Relaxed structures: P63/mmc NbSe2(0001) on Cc Cu2SnS3(010)

12 cells of NbSe2(0001) on 3 of Cu2SnS3(010), with [11-20] along [001]; the film is strained by +3.8% and −4.3% in the plane and +0.3% along its normal. The learned potential PET-MAD placed the film on the substrate, for up to three pairs of terminations. DFT then relaxed up to 6 Å on each side of the interface, with the rest of the substrate held and the rest of the film rigid, and the same atoms of each slab alone.

The interface (48 Cu, 24 Nb, 72 S, 48 Se and 24 Sn atoms), relaxed in r2SCAN+rVV10:
216
Lattice="2.2248 6.2501 0 -17.6129 6.2501 0 0 0 48" pbc="T T F"
S -15.362 5.657 7.232
S -8.749 5.657 7.232
S -2.137 5.657 7.232
S -6.452 2.388 7.289
S 0.161 2.388 7.289
S -10.839 8.638 7.289
Sn -8.503 3.401 7.909
Sn -1.891 3.401 7.909
Sn -12.891 9.652 7.909
Cu -17.261 6.534 7.964
Cu -10.649 6.534 7.964
Cu -4.036 6.534 7.964
Cu -5.503 3.141 9.235
Cu 1.11 3.141 9.235
S -12.165 5.451 9.203
S -5.553 5.451 9.203
S 1.06 5.451 9.203
Cu -14.36 6.211 9.228
Cu -7.748 6.211 9.228
Cu -1.135 6.211 9.228
Cu -9.891 9.391 9.235
S -3.368 2.287 9.432
S -14.368 8.537 9.432
S -7.755 8.537 9.432
Sn -10.924 6.194 11.113
Sn -4.311 6.194 11.113
Sn -15.312 12.444 11.113
S -6.633 2.453 11.156
S -0.02 2.453 11.156
Cu -8.838 3.19 11.211
Cu -2.226 3.19 11.211
S -15.247 5.476 11.22
S -8.634 5.476 11.22
S -2.022 5.476 11.22
S -11.02 8.703 11.156
Cu -13.226 9.44 11.211
Cu -14.33 6.321 13.117
Cu -7.717 6.321 13.117
Cu -1.105 6.321 13.117
S -3.13 2.352 13.155
S -12.133 5.59 13.216
S -5.52 5.59 13.216
S 1.092 5.59 13.216
S -14.13 8.602 13.155
S -7.517 8.602 13.155
Sn -5.417 3.088 13.251
Sn -16.418 9.338 13.251
Sn -9.805 9.338 13.251
S -8.83 5.463 14.919
S -2.217 5.463 14.919
S -13.218 11.713 14.919
Cu -8.753 3.183 15.033
Cu -2.14 3.183 15.033
Cu -13.141 9.433 15.033
Cu -17.559 6.308 15.063
Cu -10.947 6.308 15.063
Cu -4.334 6.308 15.063
S -0.023 2.338 15.177
S -11.024 8.588 15.177
S -4.411 8.588 15.177
Sn -14.224 6.213 16.845
Sn -7.611 6.213 16.845
Sn -0.999 6.213 16.845
S -3.326 2.465 16.88
S -11.936 5.477 16.941
S -5.324 5.477 16.941
S 1.289 5.477 16.941
S -14.327 8.715 16.88
S -7.714 8.715 16.88
Cu -5.523 3.196 16.979
Cu 1.089 3.196 16.979
Cu -9.911 9.446 16.979
Cu -0.023 0.071 18.85
Cu -11.024 6.321 18.85
Cu -4.411 6.321 18.85
S -6.436 2.352 18.887
S 0.177 2.352 18.887
S -15.439 5.59 18.949
S -8.827 5.59 18.949
S -2.214 5.59 18.949
S -10.824 8.602 18.887
Sn -2.111 3.088 18.984
Sn -13.111 9.338 18.984
Sn -6.499 9.338 18.984
S -12.136 5.463 20.652
S -5.523 5.463 20.652
S 1.089 5.463 20.652
Cu -5.447 3.183 20.766
Cu -14.253 6.308 20.796
Cu -7.641 6.308 20.796
Cu -1.028 6.308 20.796
Cu -16.447 9.433 20.766
Cu -9.835 9.433 20.766
S -3.33 2.338 20.91
S -14.33 8.588 20.91
S -7.717 8.588 20.91
S -6.633 2.465 22.613
S -0.02 2.465 22.613
Sn -10.917 6.213 22.578
Sn -4.305 6.213 22.578
S -11.021 8.715 22.613
Sn -15.305 12.463 22.578
Cu -8.83 3.196 22.712
Cu -2.217 3.196 22.712
S -15.242 5.477 22.674
S -8.63 5.477 22.674
S -2.017 5.477 22.674
Cu -13.217 9.446 22.712
S -3.142 2.375 24.582
S 1.067 5.594 24.629
Cu -14.348 6.283 24.623
Cu -7.758 6.308 24.643
Cu -1.13 6.353 24.598
S -14.14 8.558 24.576
S -7.529 8.591 24.592
Sn -5.425 3.113 24.723
S -12.137 5.575 24.663
S -5.527 5.614 24.662
Sn -16.404 9.347 24.699
Sn -9.816 9.323 24.738
Cu -2.185 3.321 26.436
Cu -17.522 6.326 26.447
S -13.228 11.674 26.411
S -0.129 2.33 26.538
Cu -8.806 3.212 26.496
S -8.813 5.478 26.485
S -2.154 5.568 26.46
Cu -10.93 6.28 26.536
Cu -4.276 6.337 26.493
Cu -13.256 9.408 26.527
S -11.141 8.538 26.601
S -4.476 8.599 26.617
Cu -16.267 9.633 27.818
Cu -5.207 3.382 27.902
Cu -9.682 9.577 27.914
S -3.18 2.635 28.317
S -12.03 5.485 28.318
S -5.307 5.548 28.315
S 1.321 5.537 28.29
S -7.679 8.776 28.338
Sn -0.888 6.488 28.432
S -14.358 8.704 28.357
Sn -14.316 6.253 28.46
Sn -7.556 6.368 28.452
Se -5.064 3.263 31.192
Se -1.515 3.784 31.215
Se -10.862 5.417 31.23
Se -3.892 6.428 31.205
Se -16.778 7.451 31.165
Se -9.801 8.506 31.161
Se -6.246 9.024 31.241
Se -15.669 10.554 31.224
Se -12.19 11.151 31.207
Se -7.458 5.918 31.265
Se -0.465 6.882 31.3
Se -13.237 7.975 31.292
Nb -10.132 10.395 32.843
Nb -3.157 2.679 32.868
Nb 0.435 3.079 32.893
Nb -9.062 4.64 32.897
Nb -5.368 5.166 32.856
Nb -2.095 5.649 32.913
Nb 1.579 6.215 32.887
Nb -14.921 6.831 32.892
Nb -11.339 7.323 32.929
Nb -7.905 7.926 32.87
Nb -4.374 8.32 32.925
Nb -13.805 9.915 32.884
Se -7.4 5.899 34.426
Se -0.431 6.915 34.466
Se -12.136 11.107 34.451
Se -5.038 3.277 34.571
Se -1.52 3.759 34.554
Se -10.909 5.386 34.589
Se -3.931 6.402 34.593
Se -16.776 7.444 34.591
Se -13.283 7.991 34.557
Se -9.778 8.52 34.574
Se -6.291 9.006 34.579
Se -15.672 10.57 34.584
Se -1.024 1.857 37.576
Se -6.895 3.94 37.576
Se -3.403 4.461 37.576
Se 0.089 4.982 37.576
Se -12.766 6.023 37.576
Se -9.274 6.544 37.576
Se -5.782 7.065 37.576
Se -2.291 7.586 37.576
Se -15.145 8.628 37.576
Se -11.653 9.149 37.576
Se -8.162 9.669 37.576
Se -14.033 11.753 37.576
Nb -2.948 2.542 39.222
Nb 0.544 3.062 39.222
Nb -8.819 4.625 39.222
Nb -5.327 5.146 39.222
Nb -1.836 5.667 39.222
Nb 1.656 6.188 39.222
Nb -14.69 6.708 39.222
Nb -11.198 7.229 39.222
Nb -7.707 7.75 39.222
Nb -4.215 8.271 39.222
Nb -13.578 9.833 39.222
Nb -10.086 10.354 39.222
Se -1.022 1.857 40.894
Se -6.893 3.94 40.894
Se -3.401 4.461 40.894
Se 0.091 4.982 40.894
Se -12.764 6.024 40.894
Se -9.272 6.544 40.894
Se -5.78 7.065 40.894
Se -2.289 7.586 40.894
Se -15.143 8.628 40.894
Se -11.651 9.149 40.894
Se -8.16 9.669 40.894
Se -14.031 11.753 40.894

The strained slab of P63/mmc NbSe2(0001) alone (24 Nb and 48 Se atoms), relaxed in r2SCAN+rVV10:
72
Lattice="2.2248 6.2501 0 -17.6129 6.2501 0 0 0 23.04" pbc="T T F"
Se -5.057 3.306 6.68
Se -1.566 3.826 6.684
Se -10.929 5.389 6.684
Se -7.436 5.91 6.681
Se -3.945 6.431 6.682
Se -0.452 6.952 6.682
Se -16.8 7.473 6.682
Se -13.308 7.993 6.683
Se -9.815 8.514 6.68
Se -6.324 9.035 6.683
Se -15.685 10.597 6.68
Se -12.195 11.119 6.682
Nb -3.138 2.623 8.356
Nb 0.36 3.147 8.357
Nb -9.004 4.709 8.356
Nb -5.514 5.226 8.356
Nb -2.022 5.751 8.356
Nb 1.471 6.266 8.357
Nb -14.879 6.791 8.357
Nb -11.382 7.314 8.357
Nb -7.895 7.831 8.356
Nb -4.399 8.354 8.356
Nb -13.762 9.915 8.357
Nb -10.275 10.434 8.357
Se -5.061 3.307 10.017
Se -1.569 3.827 10.013
Se -10.932 5.39 10.013
Se -7.439 5.911 10.016
Se -3.949 6.432 10.015
Se -0.456 6.953 10.015
Se -16.804 7.474 10.015
Se -13.311 7.994 10.015
Se -9.818 8.515 10.017
Se -6.327 9.036 10.014
Se -15.689 10.598 10.017
Se -12.198 11.12 10.015
Se -1.078 1.89 12.994
Se -6.949 3.973 12.994
Se -3.458 4.494 12.994
Se 0.034 5.015 12.994
Se -12.82 6.056 12.994
Se -9.329 6.577 12.994
Se -5.837 7.098 12.994
Se -2.345 7.619 12.994
Se -15.199 8.661 12.994
Se -11.708 9.181 12.994
Se -8.216 9.702 12.994
Se -14.087 11.786 12.994
Nb -3.002 2.575 14.64
Nb 0.489 3.095 14.64
Nb -8.873 4.658 14.64
Nb -5.382 5.179 14.64
Nb -1.89 5.7 14.64
Nb 1.602 6.22 14.64
Nb -14.744 6.741 14.64
Nb -11.253 7.262 14.64
Nb -7.761 7.783 14.64
Nb -4.269 8.304 14.64
Nb -13.632 9.866 14.64
Nb -10.14 10.387 14.64
Se -1.076 1.89 16.312
Se -6.947 3.973 16.312
Se -3.455 4.494 16.312
Se 0.036 5.015 16.312
Se -12.818 6.056 16.312
Se -9.326 6.577 16.312
Se -5.835 7.098 16.312
Se -2.343 7.619 16.312
Se -15.197 8.661 16.312
Se -11.706 9.181 16.312
Se -8.214 9.702 16.312
Se -14.085 11.786 16.312

The interface (48 Cu, 24 Nb, 72 S, 48 Se and 24 Sn atoms), relaxed in r2SCAN+rVV10:
216
Lattice="2.2248 6.2501 0 -17.6129 6.2501 0 0 0 50.4" pbc="T T F"
S -11.985 5.85 7.564
S -5.372 5.85 7.564
S 1.24 5.85 7.564
Cu -13.841 5.852 8.55
Cu -7.228 5.852 8.55
Cu -0.615 5.852 8.55
Sn -0.016 0.063 9.644
Sn -11.017 6.313 9.644
Sn -4.404 6.313 9.644
S -6.544 2.545 9.797
S 0.069 2.545 9.797
S -10.932 8.795 9.797
S -15.363 5.455 9.963
S -8.751 5.455 9.963
S -2.138 5.455 9.963
Cu -8.521 3.302 10.452
Cu -1.909 3.302 10.452
Cu -12.909 9.552 10.452
Cu -14.271 6.237 11.817
Cu -7.658 6.237 11.817
Cu -1.045 6.237 11.817
S -3.174 2.267 11.904
Sn -5.431 3.097 11.923
S -12.077 5.602 11.86
S -5.464 5.602 11.86
S 1.149 5.602 11.86
S -14.175 8.518 11.904
S -7.562 8.518 11.904
Sn -16.431 9.347 11.923
Sn -9.818 9.347 11.923
S -8.83 5.463 13.605
S -2.217 5.463 13.605
S -13.218 11.713 13.605
Cu -8.753 3.183 13.719
Cu -2.14 3.183 13.719
Cu -17.559 6.308 13.749
Cu -10.947 6.308 13.749
Cu -4.334 6.308 13.749
Cu -13.141 9.433 13.719
S -0.023 2.338 13.863
S -11.024 8.588 13.863
S -4.411 8.588 13.863
Sn -14.224 6.213 15.531
Sn -7.611 6.213 15.531
Sn -0.999 6.213 15.531
S -3.326 2.465 15.566
S -11.936 5.477 15.627
S -5.324 5.477 15.627
S 1.289 5.477 15.627
S -14.327 8.715 15.566
S -7.714 8.715 15.566
Cu -5.523 3.196 15.665
Cu 1.089 3.196 15.665
Cu -9.911 9.446 15.665
Cu -0.023 0.071 17.535
Cu -11.024 6.321 17.535
Cu -4.411 6.321 17.535
S -6.436 2.352 17.573
S 0.177 2.352 17.573
S -15.439 5.59 17.635
S -8.827 5.59 17.635
S -2.214 5.59 17.635
S -10.824 8.602 17.573
Sn -2.111 3.088 17.67
Sn -13.111 9.338 17.67
Sn -6.499 9.338 17.67
S -12.136 5.463 19.338
S -5.523 5.463 19.338
S 1.089 5.463 19.338
Cu -5.447 3.183 19.452
Cu -14.253 6.308 19.481
Cu -7.641 6.308 19.481
Cu -1.028 6.308 19.481
Cu -16.447 9.433 19.452
Cu -9.835 9.433 19.452
S -3.33 2.338 19.596
S -14.33 8.588 19.596
S -7.717 8.588 19.596
S -6.633 2.465 21.299
S -0.02 2.465 21.299
Sn -10.917 6.213 21.264
Sn -4.305 6.213 21.264
S -11.021 8.715 21.299
Sn -15.305 12.463 21.264
Cu -8.83 3.196 21.398
Cu -2.217 3.196 21.398
S -15.242 5.477 21.36
S -8.63 5.477 21.36
S -2.017 5.477 21.36
Cu -13.217 9.446 21.398
S -3.13 2.352 23.306
Cu -14.33 6.321 23.268
Cu -7.717 6.321 23.268
Cu -1.105 6.321 23.268
S -14.13 8.602 23.306
S -7.517 8.602 23.306
Sn -5.417 3.088 23.403
S -12.133 5.59 23.367
S -5.52 5.59 23.367
S 1.092 5.59 23.367
Sn -16.418 9.338 23.403
Sn -9.805 9.338 23.403
S -8.83 5.463 25.07
S -2.217 5.463 25.07
S -13.218 11.713 25.07
Cu -8.753 3.183 25.185
Cu -2.14 3.183 25.185
Cu -17.559 6.308 25.214
Cu -10.947 6.308 25.214
Cu -4.334 6.308 25.214
Cu -13.141 9.433 25.185
S -0.022 2.353 25.348
S -11.035 8.585 25.327
S -4.415 8.591 25.337
S -14.343 8.715 26.945
S -7.718 8.652 26.946
S -3.329 2.438 26.96
Sn -14.275 6.232 27.035
S -12 5.425 27.054
S -5.377 5.432 27.078
S 1.261 5.483 27.108
Sn -7.683 6.161 27.074
Sn -1.049 6.202 27.056
Cu -9.877 9.378 27.145
Cu -5.507 3.132 27.178
Cu 1.092 3.172 27.19
Cu -10.805 6.564 28.508
Cu -4.164 6.573 28.516
Cu -17.364 6.653 28.544
S -6.448 2.442 29.146
Sn -2.172 3.096 29.099
S -8.924 5.489 29.122
S -15.444 5.62 29.119
S -2.253 5.565 29.124
S -10.824 8.689 29.108
Sn -6.594 9.271 29.099
Sn -13.162 9.398 29.063
S 0.201 2.523 29.199
S -3.231 1.838 30.732
S -7.652 7.934 30.685
S -14.274 8.264 30.744
Cu -5.278 2.537 31.023
Cu -9.766 8.373 31.031
Cu -16.228 9.196 31.058
Se -12.614 10.571 33.223
Se -1.999 3.278 33.289
Se -11.367 4.868 33.296
Se -7.845 5.395 33.26
Se -4.386 5.901 33.275
Se -0.869 6.392 33.332
Se -17.247 6.931 33.265
Se -10.229 7.999 33.33
Se -16.171 10.046 33.309
Se -5.508 2.771 33.365
Se -13.705 7.432 33.416
Se -6.72 8.509 33.401
Nb -14.464 11.253 34.909
Nb -1.533 1.403 34.981
Nb -7.484 3.536 35.017
Nb -3.853 4.011 34.96
Nb -0.545 4.478 35.011
Nb -13.354 5.483 35.007
Nb -9.719 5.984 34.952
Nb -6.315 6.58 35.001
Nb -2.788 6.997 34.977
Nb -15.659 8.086 34.968
Nb -12.203 8.74 34.993
Nb -8.621 9.238 34.984
Se -5.482 2.763 36.568
Se -11.361 4.883 36.639
Se -4.386 5.891 36.647
Se -17.235 6.903 36.604
Se -10.238 7.976 36.567
Se -16.113 10.066 36.555
Se -2.025 3.268 36.696
Se -7.882 5.414 36.697
Se -0.876 6.42 36.659
Se -13.73 7.452 36.659
Se -6.744 8.5 36.692
Se -12.674 10.591 36.692
Se -3.642 2.127 39.682
Se -0.151 2.648 39.682
Se -9.514 4.21 39.682
Se -6.022 4.731 39.682
Se -2.53 5.252 39.682
Se 0.962 5.773 39.682
Se -15.384 6.294 39.682
Se -11.893 6.814 39.682
Se -8.401 7.335 39.682
Se -4.909 7.856 39.682
Se -14.272 9.419 39.682
Se -10.78 9.94 39.682
Nb -1.717 1.446 41.329
Nb -7.588 3.529 41.329
Nb -4.096 4.05 41.329
Nb -0.605 4.571 41.329
Nb -13.459 5.612 41.329
Nb -9.967 6.133 41.329
Nb -6.475 6.654 41.329
Nb -2.984 7.175 41.329
Nb -15.838 8.217 41.329
Nb -12.346 8.738 41.329
Nb -8.855 9.258 41.329
Nb -14.726 11.342 41.329
Se -3.644 2.128 43.001
Se -0.152 2.649 43.001
Se -9.515 4.212 43.001
Se -6.023 4.732 43.001
Se -2.532 5.253 43.001
Se 0.96 5.774 43.001
Se -15.386 6.295 43.001
Se -11.894 6.816 43.001
Se -8.402 7.337 43.001
Se -4.911 7.858 43.001
Se -14.274 9.42 43.001
Se -10.782 9.941 43.001
